Relaxed structures from a DFT study of a free-standing (011) film of 12 cation layers cut from polar orthorhombic (Pca21) ZrO2; polar axis c, with 1 × (OH⁻ added on the positive face and H⁺ added on the negative face) per 38 Å² cell

They can include metastable forms, forms that only their symmetry keeps from distorting, and reference structures, such as a clean host or a free molecule. Many lattices were held, and may come from another functional. Learned potentials proposed many of the starting structures, and made any amorphous part.

A film (2 H, 49 O and 24 Zr atoms), relaxed in r2SCAN+rVV10:
75
Lattice="5.2732 0 0 0 7.1749 0 0 0 37.1" pbc="T T F"
H 4.779 7.155 6.998
O 5.185 6.755 7.768
O 4.047 1.747 9.53
Zr 0.112 0.15 9.629
O 1.331 1.832 9.608
O 0.885 5.301 10.021
Zr 0.019 3.416 10.121
O 3.565 4.438 10.067
Zr 2.771 1.678 11.157
O 3.971 6.987 11.192
Zr 2.469 5.397 11.389
O 1.336 0.151 11.526
O 1.639 3.393 11.798
O 4.479 2.699 11.874
O 3.892 5.155 13.055
Zr 5.079 7.095 13.105
O 1.264 5.471 13.336
O 3.262 0.947 13.408
Zr 0.169 3.628 13.417
O 0.674 1.56 13.969
O 4.014 3.367 14.912
Zr 2.816 5.271 14.925
Zr 2.472 1.73 15.079
O 1.414 3.662 15.17
O 4.609 6.404 15.161
O 1.961 6.915 15.753
O 3.865 1.553 16.691
Zr 5.097 3.431 16.779
Zr 0.156 7.138 16.873
O 1.221 1.837 16.971
O 3.328 4.635 16.973
O 0.677 5.124 17.512
Zr 2.79 1.626 18.544
O 4.041 6.935 18.482
Zr 2.469 5.339 18.661
O 1.403 0.032 18.764
O 4.568 2.822 18.774
O 1.939 3.327 19.287
O 3.861 5.13 20.272
Zr 5.106 7.002 20.335
Zr 0.162 3.539 20.471
O 3.329 1.022 20.562
O 1.222 5.406 20.561
O 0.69 1.524 21.08
O 4.048 3.331 22.074
Zr 2.793 5.196 22.123
Zr 2.472 1.736 22.253
O 1.409 3.599 22.351
O 4.566 6.399 22.354
O 1.943 6.9 22.87
O 3.862 1.541 23.869
Zr 5.105 3.393 23.955
Zr 0.16 7.111 24.038
O 1.22 1.799 24.143
O 3.318 4.573 24.145
O 0.684 5.108 24.644
O 4.033 6.88 25.63
Zr 2.79 1.633 25.707
Zr 2.444 5.266 25.82
O 1.404 7.165 25.943
O 4.558 2.823 25.992
O 1.909 3.296 26.47
O 3.828 5.121 27.459
Zr 5.104 6.943 27.452
O 3.351 0.99 27.688
O 1.208 5.352 27.739
Zr 0.074 3.49 27.822
O 0.695 1.48 28.205
Zr 2.715 5.123 29.226
Zr 2.408 1.643 29.29
O 3.899 3.238 29.294
O 4.622 6.301 29.486
O 1.441 3.541 29.567
O 2.094 6.941 30.041
H 0.079 6.468 30.102

A film (2 H, 49 O and 24 Zr atoms), relaxed in r2SCAN+rVV10:
75
Lattice="5.2732 0 0 0 7.1749 0 0 0 37" pbc="T T F"
H 0.296 6.203 7.006
O 5.247 6.835 7.647
O 4.06 1.765 9.435
Zr 0.133 0.171 9.515
O 1.35 1.855 9.501
O 0.9 5.303 9.895
Zr 0.03 3.421 10.023
O 3.578 4.454 9.95
Zr 2.78 1.688 11.051
O 3.971 6.994 11.078
Zr 2.476 5.406 11.269
O 1.327 0.158 11.395
O 1.643 3.406 11.692
O 4.478 2.714 11.773
O 3.895 5.168 12.944
Zr 5.077 7.106 12.988
O 1.267 5.488 13.223
O 3.258 0.954 13.293
Zr 0.172 3.645 13.309
O 0.674 1.571 13.855
O 4.015 3.379 14.801
Zr 2.816 5.285 14.812
Zr 2.471 1.741 14.965
O 4.608 6.418 15.048
O 1.415 3.675 15.059
O 1.96 6.928 15.642
O 3.862 1.566 16.58
Zr 5.095 3.444 16.67
Zr 0.154 7.15 16.76
O 1.219 1.85 16.858
O 3.327 4.65 16.862
O 0.676 5.138 17.401
Zr 2.788 1.64 18.433
O 4.04 6.949 18.372
Zr 2.468 5.352 18.551
O 1.402 0.046 18.653
O 4.567 2.836 18.664
O 1.937 3.341 19.176
O 3.859 5.144 20.162
Zr 5.105 7.016 20.225
Zr 0.161 3.552 20.363
O 3.328 1.037 20.452
O 1.221 5.42 20.452
O 0.689 1.538 20.97
O 4.048 3.345 21.967
Zr 2.793 5.211 22.014
Zr 2.471 1.75 22.143
O 1.409 3.613 22.242
O 4.566 6.414 22.245
O 1.942 6.915 22.761
O 3.86 1.555 23.762
Zr 5.104 3.408 23.848
Zr 0.159 7.125 23.93
O 1.219 1.813 24.035
O 3.317 4.588 24.037
O 0.683 5.123 24.536
O 4.032 6.894 25.523
Zr 2.789 1.647 25.599
Zr 2.444 5.279 25.712
O 1.404 0.004 25.836
O 4.556 2.839 25.885
O 1.907 3.311 26.361
Zr 5.104 6.957 27.344
O 3.827 5.136 27.353
O 3.351 1.007 27.581
O 1.206 5.367 27.633
Zr 0.073 3.503 27.717
O 0.695 1.494 28.098
Zr 2.715 5.139 29.12
Zr 2.408 1.658 29.185
O 3.899 3.253 29.191
O 4.619 6.319 29.38
O 1.441 3.555 29.459
O 2.091 6.956 29.933
H 0.078 6.484 29.994

A film (2 H, 49 O and 24 Zr atoms), relaxed in r2SCAN+rVV10:
75
Lattice="5.2732 0 0 0 7.1749 0 0 0 37.2" pbc="T T F"
H 4.799 7.166 6.997
O 5.198 6.767 7.771
O 4.056 1.757 9.537
Zr 0.122 0.16 9.633
O 1.341 1.842 9.615
O 0.894 5.312 10.027
Zr 0.028 3.427 10.125
O 3.575 4.451 10.07
Zr 2.781 1.688 11.165
O 3.982 6.997 11.199
Zr 2.479 5.407 11.395
O 1.346 0.16 11.532
O 1.649 3.404 11.805
O 4.489 2.712 11.878
O 3.9 5.166 13.063
Zr 5.088 7.105 13.111
O 1.272 5.481 13.344
O 3.272 0.961 13.414
Zr 0.177 3.639 13.424
O 0.683 1.571 13.974
O 4.023 3.379 14.921
Zr 2.823 5.282 14.934
Zr 2.479 1.74 15.086
O 1.422 3.672 15.179
O 4.615 6.418 15.169
O 1.966 6.927 15.76
O 3.87 1.565 16.701
Zr 5.103 3.443 16.791
Zr 0.161 7.148 16.883
O 1.226 1.848 16.98
O 3.335 4.649 16.983
O 0.684 5.136 17.523
O 4.048 6.947 18.495
Zr 2.794 1.637 18.553
Zr 2.475 5.35 18.675
O 1.409 0.043 18.776
O 4.572 2.837 18.786
O 1.943 3.339 19.299
O 3.866 5.144 20.287
Zr 5.111 7.013 20.352
Zr 0.166 3.553 20.485
O 3.332 1.03 20.575
O 1.228 5.419 20.574
O 0.693 1.538 21.091
O 4.049 3.343 22.087
Zr 2.8 5.214 22.141
Zr 2.472 1.747 22.261
O 1.412 3.614 22.365
O 4.575 6.408 22.376
O 1.944 6.912 22.892
O 3.868 1.543 23.872
Zr 5.11 3.404 23.961
Zr 0.161 7.125 24.075
O 1.227 1.814 24.152
O 3.325 4.591 24.163
O 0.686 5.116 24.666
Zr 2.797 1.635 25.703
O 4.03 6.905 25.677
Zr 2.445 5.307 25.824
O 1.414 0.002 25.953
O 4.591 2.799 25.985
O 1.921 3.321 26.478
O 3.897 5.047 27.401
Zr 5.067 6.943 27.556
O 3.358 1.083 27.691
Zr 0.163 3.472 27.776
O 1.26 5.387 27.816
O 0.754 1.473 28.235
Zr 2.879 5.094 29.194
Zr 2.474 1.706 29.318
O 3.977 3.271 29.319
O 4.402 6.449 29.459
O 1.513 3.49 29.568
H 0.922 6.821 30.203
O 1.897 6.946 30.167
